Relaxed point defects in Ba5Te2O11 (C2/m)

Each is one defect in a periodic cell, named by the atoms that it adds and removes. Nearby atoms may have rearranged, and its site needn't be the most stable one. Unless it was free, the lattice is the bulk crystal's, which may come from another functional.

One interstitial H atom (Ba15HO33Te6, charge +1), loosely relaxed in r2SCAN+rVV10:
55
Lattice="-4.93 2.9565 -7.5193 1.6685 -5.913 -7.5136 -6.5985 -8.8695 -0.0056" pbc="T T T"
O -9.855 -11.783 -14.993
O -7.836 -10.376 -13.698
H -8.149 -9.45 -13.511
Te -2.63 -2.973 -13.088
O -3.836 -4.405 -12.805
O -3.801 -1.506 -12.819
O -8.5 -11.777 -11.363
Ba -5.904 -5.909 -11.38
O -6.295 -8.823 -11.236
O -6.276 -2.961 -11.216
Ba -2.328 -5.952 -11.074
Ba -8.948 -8.82 -10.99
O -4.399 -10.288 -9.748
O -4.332 -7.465 -9.722
O -4.335 -4.368 -9.734
O -4.326 -1.543 -9.745
Te -5.644 -8.848 -9.458
Te -5.604 -2.949 -9.446
O -6.967 -10.156 -8.914
O -6.897 -7.491 -8.881
O -6.876 -4.276 -8.853
O -6.856 -1.603 -8.863
O -0.362 -4.622 -8.848
Ba -8.917 -5.842 -8.663
Ba -2.33 -8.937 -8.645
Ba -2.319 -2.963 -8.632
Ba -5.16 -11.786 -7.602
O -4.954 -8.906 -7.522
Ba -4.915 -5.931 -7.521
O -4.872 -2.931 -7.521
Ba -4.894 -0.002 -7.531
Ba -7.555 -8.817 -6.398
Ba -0.976 -5.968 -6.396
Ba -7.394 -2.841 -6.423
O -3.108 -10.461 -6.157
O -2.859 -7.751 -6.165
O -9.498 -7.079 -6.188
O -2.942 -4.34 -6.157
O -2.876 -1.654 -6.146
Te -4.254 -8.969 -5.603
Te -4.18 -2.969 -5.599
O -5.612 -10.289 -5.29
O -5.437 -7.474 -5.317
O -5.495 -4.36 -5.325
O -5.428 -1.529 -5.302
Ba -7.541 -5.896 -3.941
Ba -0.953 -2.945 -3.902
O -3.594 -8.974 -3.825
O -3.565 -2.998 -3.812
O -1.375 0.001 -3.688
Ba -3.981 -5.913 -3.637
O -6.014 -10.257 -2.183
O -6.072 -7.443 -2.204
Te -0.725 -0.006 -1.916
O -1.963 -1.367 -1.331

One interstitial H atom (Ba15HO33Te6, charge -1), loosely relaxed in r2SCAN+rVV10:
55
Lattice="-4.93 2.9565 -7.5193 1.6685 -5.913 -7.5136 -6.5985 -8.8695 -0.0056" pbc="T T T"
O -8.003 -10.405 -13.597
Te -2.619 -3.119 -13.011
O -4.094 -4.517 -12.768
O -3.911 -1.706 -12.791
Ba -5.896 -5.957 -11.403
O -8.494 -6.09 -11.345
Ba -8.907 -8.971 -11.182
O -6.261 -8.982 -11.199
O -1.993 -2.988 -11.187
Ba -2.404 -5.983 -10.979
O -4.385 -7.484 -9.689
O -4.416 -4.394 -9.678
O -4.396 -1.556 -9.69
O -4.334 -10.306 -9.644
Te -5.649 -8.912 -9.408
Te -5.675 -2.968 -9.421
O -6.969 -7.598 -8.957
O -0.383 -4.591 -8.885
O -6.997 -4.285 -8.942
O -6.906 -10.248 -8.814
Ba -8.984 -5.972 -8.755
O -6.937 -1.63 -8.807
Ba -2.361 -8.906 -8.579
Ba -2.362 -2.94 -8.568
Ba -4.957 -11.941 -7.477
O -5 -8.817 -7.48
O -4.982 -3.005 -7.486
Ba -5.108 -0.008 -7.525
Ba -5.16 -5.936 -7.438
Ba -7.551 -8.771 -6.362
O -7.685 -6.122 -6.392
Ba -1.007 -5.95 -6.418
Ba -7.54 -3.074 -6.363
H -8.476 -5.521 -6.255
O -2.99 -10.272 -6.221
O -3.072 -1.453 -6.191
O -2.945 -7.601 -6.111
O -2.856 -4.139 -6.111
Te -4.235 -8.943 -5.588
Te -4.23 -2.893 -5.573
O -5.55 -10.34 -5.339
O -5.579 -1.561 -5.28
O -5.45 -7.541 -5.197
O -5.399 -4.354 -5.227
Ba -0.959 -3 -3.932
O -3.566 -2.829 -3.799
Ba -7.585 -5.932 -3.742
O -1.399 -5.853 -3.677
O -1.437 0.028 -3.725
Ba -4.013 -5.928 -3.597
O -6.123 -10.346 -2.284
O -6.063 -7.493 -2.226
Te -0.775 -0.034 -1.937
O -2.114 -1.352 -1.444
O -0.112 -0.111 -0.111

One interstitial H atom (Ba15HO33Te6, atomic moments summing to 0.8 μB), loosely relaxed in r2SCAN+rVV10:
55
Lattice="-4.93 2.9565 -7.5193 1.6685 -5.913 -7.5136 -6.5985 -8.8695 -0.0056" pbc="T T T"
O -8.063 -10.437 -13.607
Te -2.724 -2.982 -13.019
O -3.948 -4.494 -12.777
O -3.994 -1.613 -12.767
Ba -5.892 -5.972 -11.407
O -8.48 -6.084 -11.348
O -1.967 -3.027 -11.265
O -6.266 -8.978 -11.216
O -6.297 -2.945 -11.226
Ba -8.904 -8.892 -11.126
Ba -2.397 -5.993 -10.976
O -4.333 -10.303 -9.656
O -4.388 -7.485 -9.691
O -4.392 -4.4 -9.694
O -4.376 -1.57 -9.715
Te -5.651 -8.912 -9.424
Te -5.659 -2.98 -9.443
O -6.974 -7.6 -8.976
O -6.972 -4.294 -8.945
O -6.933 -1.639 -8.861
O -6.911 -10.25 -8.837
Ba -8.953 -5.942 -8.772
O -0.361 -4.604 -8.822
Ba -2.361 -8.914 -8.587
Ba -2.358 -2.945 -8.577
Ba -5.106 -0.052 -7.555
Ba -4.998 -11.864 -7.498
O -5.009 -8.841 -7.482
O -4.985 -2.996 -7.499
O -4.992 2.822 -7.529
Ba -5.164 -5.943 -7.444
Ba -7.541 -8.806 -6.356
O -7.737 -6.174 -6.381
Ba -1.059 -5.947 -6.428
Ba -7.547 -3.091 -6.373
O -2.998 -10.289 -6.216
H -8.516 -5.577 -6.24
O -3.078 -1.457 -6.192
O -2.939 -7.617 -6.13
O -2.871 -4.145 -6.118
Te -4.233 -8.941 -5.588
Te -4.244 -2.893 -5.581
O -5.548 -10.328 -5.311
O -5.598 -1.556 -5.297
O -5.44 -7.532 -5.196
O -5.416 -4.352 -5.24
Ba -0.976 -2.982 -3.912
O -3.584 -2.83 -3.807
Ba -7.547 -5.942 -3.744
O -1.427 0.025 -3.686
Ba -3.988 -5.908 -3.608
O -6.105 -10.331 -2.234
O -6.065 -7.499 -2.172
Te -0.766 -0.034 -1.906
O -2.083 -1.354 -1.389
